Relaxed surfaces of La2ZrO5 (Pnma)

Miller indices refer to the conventional cell with roughly a = 11.1 Å, b = 4.0 Å, c = 11.8 Å. A slab's termination, or an adsorbate's site, needn't be the most stable one. Unless it was free, the lattice is the bulk crystal's, which may come from another functional.

A (101) slab (16 La, 40 O and 8 Zr atoms), relaxed in r2SCAN with the first 32 atoms held:
64
Lattice="3.9509 0 0 0 16.3694 0 0 0 32.0678" pbc="T T F"
O 0.988 0.198 12.176
La 0.988 14.096 12.512
O 2.963 3.488 12.812
O 0.988 11.62 12.756
O 0.988 7.345 13.173
La 2.963 1.078 13.293
La 0.988 4.813 13.543
Zr 2.963 7.841 13.641
O 2.963 15.016 13.762
O 2.963 6.002 14.541
O 2.963 9.504 14.658
O 0.988 1.456 14.804
O 0.988 13.567 15.016
La 0.988 10.988 15.131
Zr 2.963 14.003 15.54
O 0.988 4.322 15.988
O 2.963 12.047 16.079
Zr 0.988 2.366 16.528
La 2.963 5.381 16.937
O 2.963 2.803 17.052
O 2.963 14.913 17.264
O 0.988 6.866 17.41
O 0.988 10.367 17.527
O 0.988 1.353 18.306
Zr 0.988 8.528 18.427
La 2.963 11.556 18.525
La 0.988 15.292 18.775
O 2.963 9.024 18.895
O 2.963 4.749 19.312
O 0.988 12.881 19.256
La 2.963 2.274 19.556
O 2.963 16.172 19.892
O 2.963 10.702 7.59
Zr 0.988 11.005 8.106
O 0.988 12.935 8.294
La 2.963 14.275 8.948
O 0.988 15.66 9.137
O 0.988 2.829 9.521
O 2.963 6.43 9.65
O 0.988 10.403 9.941
Zr 0.988 0.994 10.246
La 2.963 4.086 10.337
La 0.988 7.318 10.506
O 2.963 1.273 10.715
O 2.963 13.458 11.042
O 0.988 5.163 11.269
La 2.963 10.882 11.497
O 2.963 8.615 11.725
O 0.988 7.754 20.343
La 0.988 5.487 20.571
O 2.963 11.207 20.799
O 0.988 2.911 21.026
O 0.988 15.097 21.353
La 2.963 9.051 21.562
La 0.988 12.283 21.731
Zr 2.963 15.375 21.822
O 2.963 5.967 22.127
O 0.988 9.94 22.418
O 2.963 13.54 22.547
O 2.963 0.71 22.931
La 0.988 2.095 23.12
O 2.963 3.434 23.774
Zr 2.963 5.364 23.962
O 0.988 5.667 24.478
